Relaxed structures from a DFT study of these cases:
- Ag in place of one Ir atom 0.6 Å below the Si-terminated IrSi(011) surface; axes b < a < c
- Ag in place of one Ir atom 0.8 Å below the Si-terminated IrSi(011) surface; axes b < a < c
- Ag in place of one Ir atom 3.5 Å below the Si-terminated IrSi(011) surface; axes b < a < c

They can include metastable forms, forms that only their symmetry keeps from distorting, and reference structures, such as a clean host or a free molecule. Many lattices were held, and may come from another functional. Learned potentials proposed many of the starting structures, and made any amorphous part.

A slab (32 Ir and 32 Si atoms), relaxed in rev-vdW-DF2 with the first 20 atoms held:
64
Lattice="9.0045 0 0 -2.1388 8.7468 0 0 0 24.1" pbc="T T F"
Si 1.628 0.965 5.5
Si 7.384 2.563 5.5
Si 5.061 5.339 5.5
Si 1.812 6.936 5.5
Ir 3.87 0.513 6.288
Ir 8.356 0.492 6.288
Ir 2.784 4.865 6.288
Ir 7.303 4.887 6.288
Ir 0.675 2.987 6.55
Ir 5.194 3.008 6.55
Ir -0.377 7.381 6.55
Ir 4.108 7.36 6.55
Si 6.166 0.937 7.338
Si 2.918 2.535 7.338
Si 0.594 5.311 7.338
Si 6.351 6.908 7.338
Si 2.835 0.018 8.418
Si 8.591 1.615 8.418
Si 6.268 4.391 8.418
Si 3.02 5.989 8.418
Ir -0.479 3.933 9.239
Ir 4.001 3.906 9.24
Ir -1.571 8.279 9.24
Ir 2.953 8.306 9.239
Ir 1.882 2.027 9.457
Ir 6.413 2.064 9.457
Ir 0.841 6.438 9.457
Ir 5.315 6.401 9.457
Si 4.14 1.589 10.239
Si 1.803 4.348 10.239
Si -1.432 5.962 10.239
Si 5.236 8.722 10.24
Si 0.764 0.694 11.345
Si 7.443 3.466 11.345
Si 4.197 5.068 11.345
Si 1.871 7.84 11.345
Ir 0.673 3.014 12.129
Ir 5.168 3.004 12.129
Ir -0.404 7.378 12.129
Ir 4.106 7.387 12.13
Ir 3.061 1.125 12.321
Ir 7.569 1.133 12.321
Ir 1.998 5.507 12.321
Ir 6.494 5.498 12.32
Si 5.298 0.673 13.171
Si 2.969 3.44 13.17
Si -0.273 5.046 13.17
Si 6.402 7.814 13.17
Si -0.286 2.402 14.303
Si 5.534 4.08 14.302
Si 3.147 6.776 14.303
Si -0.038 8.454 14.303
Ir 6.451 1.917 15.009
Ir 2.033 2.025 15.007
Ir 0.88 6.291 15.008
Ir 5.466 6.398 15.007
Ir 4.332 0.077 15.252
Ir 8.89 0.147 15.252
Ir 3.318 4.521 15.251
Ir 7.764 4.45 15.251
Si 4.276 2.432 15.834
Si 1.017 4.015 15.833
Si -1.296 6.806 15.833
Si 4.45 8.389 15.834

A slab (1 Ag, 31 Ir and 32 Si atoms), relaxed in rev-vdW-DF2 with the first 20 atoms held:
64
Lattice="9.0045 0 0 -2.1388 8.7468 0 0 0 24.1" pbc="T T F"
Si 1.628 0.965 5.5
Si 7.384 2.563 5.5
Si 5.061 5.339 5.5
Si 1.812 6.936 5.5
Ir 3.87 0.513 6.288
Ir 8.356 0.492 6.288
Ir 2.784 4.865 6.288
Ir 7.303 4.887 6.288
Ir 0.675 2.987 6.55
Ir 5.194 3.008 6.55
Ir -0.377 7.381 6.55
Ir 4.108 7.36 6.55
Si 6.166 0.937 7.338
Si 2.918 2.535 7.338
Si 0.594 5.311 7.338
Si 6.351 6.908 7.338
Si 2.835 0.018 8.418
Si 8.591 1.615 8.418
Si 6.268 4.391 8.418
Si 3.02 5.989 8.418
Ir -0.49 3.926 9.226
Ir 3.996 3.917 9.215
Ir -1.572 8.289 9.216
Ir 2.939 8.303 9.219
Ir 1.891 2.031 9.447
Ir 6.399 2.055 9.478
Ir 0.843 6.42 9.467
Ir 5.323 6.403 9.453
Si 4.129 1.58 10.276
Si 1.815 4.343 10.269
Si -1.425 5.959 10.27
Si 5.242 8.716 10.264
Si 0.851 0.615 11.346
Si 7.493 3.41 11.347
Si 4.274 4.989 11.349
Si 1.966 7.775 11.352
Ir 0.725 2.94 12.138
Ir 5.226 2.953 12.244
Ir -0.296 7.302 12.196
Ir 4.201 7.3 12.175
Ir 3.154 1.045 12.401
Ir 7.652 1.055 12.37
Ir 2.089 5.413 12.412
Ir 6.584 5.435 12.375
Si 5.393 0.594 13.193
Si 2.996 3.335 13.197
Si -0.187 4.978 13.196
Si 6.503 7.758 13.19
Si -0.2 2.352 14.32
Si 5.632 4.043 14.337
Si 3.192 6.713 14.297
Si 0.014 8.441 14.35
Ir 5.51 6.333 15.021
Ir 6.508 1.873 15.055
Ir 2.186 2.082 15.094
Ir 0.948 6.219 15.066
Ir 4.389 0.004 15.256
Ir 8.946 0.113 15.278
Ir 7.81 4.415 15.267
Ag 3.409 4.622 15.776
Si 0.991 3.954 15.917
Si -1.236 6.773 15.872
Si 4.503 8.311 15.861
Si 4.38 2.259 15.983

A slab (1 Ag, 31 Ir and 32 Si atoms), relaxed in rev-vdW-DF2 with the first 20 atoms held:
64
Lattice="9.0045 0 0 -2.1388 8.7468 0 0 0 24.1" pbc="T T F"
Si 1.628 0.965 5.5
Si 7.384 2.563 5.5
Si 5.061 5.339 5.5
Si 1.812 6.936 5.5
Ir 3.87 0.513 6.288
Ir 8.356 0.492 6.288
Ir 2.784 4.865 6.288
Ir 7.303 4.887 6.288
Ir 0.675 2.987 6.55
Ir 5.194 3.008 6.55
Ir -0.377 7.381 6.55
Ir 4.108 7.36 6.55
Si 6.166 0.937 7.338
Si 2.918 2.535 7.338
Si 0.594 5.311 7.338
Si 6.351 6.908 7.338
Si 2.835 0.018 8.418
Si 8.591 1.615 8.418
Si 6.268 4.391 8.418
Si 3.02 5.989 8.418
Ir -0.488 3.933 9.211
Ir 3.998 3.918 9.248
Ir -1.567 8.284 9.228
Ir 2.952 8.303 9.232
Ir 6.41 2.062 9.446
Ir 1.887 2.033 9.459
Ir 0.847 6.421 9.477
Ir 5.32 6.408 9.45
Si 4.147 1.586 10.247
Si -1.43 5.959 10.235
Si 1.798 4.344 10.263
Si 5.245 8.736 10.261
Si 0.814 0.663 11.343
Si 7.502 3.438 11.336
Si 4.24 5.032 11.361
Si 1.915 7.804 11.351
Ir 4.164 7.351 12.136
Ir 0.732 2.983 12.15
Ir 5.235 2.973 12.159
Ir -0.349 7.345 12.161
Ir 3.12 1.095 12.342
Ir 6.539 5.471 12.33
Ir 7.638 1.102 12.378
Ir 2.018 5.5 12.396
Si 5.357 0.647 13.145
Si 3.016 3.404 13.164
Si -0.255 5.019 13.166
Si 6.457 7.768 13.152
Si -0.265 2.446 14.31
Si 5.575 4.107 14.304
Si 3.134 6.798 14.297
Si -0.022 8.428 14.296
Ir 2.048 1.995 15.008
Ir 6.465 1.96 14.994
Ir 5.439 6.397 14.981
Ir 4.327 0.111 15.221
Ir 8.885 0.147 15.208
Ir 3.268 4.539 15.214
Ir 7.864 4.549 15.318
Ag 0.983 6.379 15.609
Si 4.285 2.481 15.834
Si 4.436 8.418 15.825
Si 1.034 3.866 15.967
Si -1.489 6.826 16.011

A slab (1 Ag, 31 Ir and 32 Si atoms), relaxed in rev-vdW-DF2 with the first 20 atoms held:
64
Lattice="9.0045 0 0 -2.1388 8.7468 0 0 0 24.1" pbc="T T F"
Si 1.628 0.965 5.5
Si 7.384 2.563 5.5
Si 5.061 5.339 5.5
Si 1.812 6.936 5.5
Ir 3.87 0.513 6.288
Ir 8.356 0.492 6.288
Ir 2.784 4.865 6.288
Ir 7.303 4.887 6.288
Ir 0.675 2.987 6.55
Ir 5.194 3.008 6.55
Ir -0.377 7.381 6.55
Ir 4.108 7.36 6.55
Si 6.166 0.937 7.338
Si 2.918 2.535 7.338
Si 0.594 5.311 7.338
Si 6.351 6.908 7.338
Si 2.835 0.018 8.418
Si 8.591 1.615 8.418
Si 6.268 4.391 8.418
Si 3.02 5.989 8.418
Ir -0.488 3.923 9.229
Ir 4.005 3.934 9.234
Ir -1.576 8.285 9.194
Ir 2.922 8.316 9.243
Ir 1.906 2.029 9.474
Ir 6.429 2.045 9.455
Ir 0.827 6.418 9.452
Ir 5.316 6.414 9.461
Si 4.176 1.633 10.221
Si 1.801 4.338 10.301
Si -1.438 5.942 10.292
Si 5.239 8.712 10.284
Si 0.82 0.568 11.322
Si 2.017 7.61 11.331
Si 7.564 3.371 11.373
Si 4.307 4.977 11.38
Ir 0.802 2.891 12.22
Ir 5.251 2.853 12.179
Ir -0.251 7.307 12.205
Ir 4.217 7.282 12.274
Ir 7.702 1.028 12.399
Ir 2.097 5.397 12.43
Ir 6.625 5.38 12.419
Ag 3.121 1.036 12.457
Si 6.555 7.717 13.237
Si 5.53 0.608 13.319
Si 3.105 3.415 13.291
Si -0.16 4.929 13.273
Si -0.137 2.286 14.398
Si 5.678 3.933 14.385
Si 3.258 6.647 14.42
Si 0.064 8.281 14.451
Ir 2.175 1.898 15.086
Ir 1.015 6.159 15.144
Ir 5.594 6.271 15.063
Ir 6.616 1.792 15.175
Ir 0.01 0.02 15.338
Ir 2.3 8.718 15.325
Ir 7.896 4.326 15.365
Ir 3.463 4.403 15.386
Si 4.419 2.308 15.928
Si 1.159 3.883 15.928
Si -1.188 6.666 15.946
Si 4.581 8.252 15.915
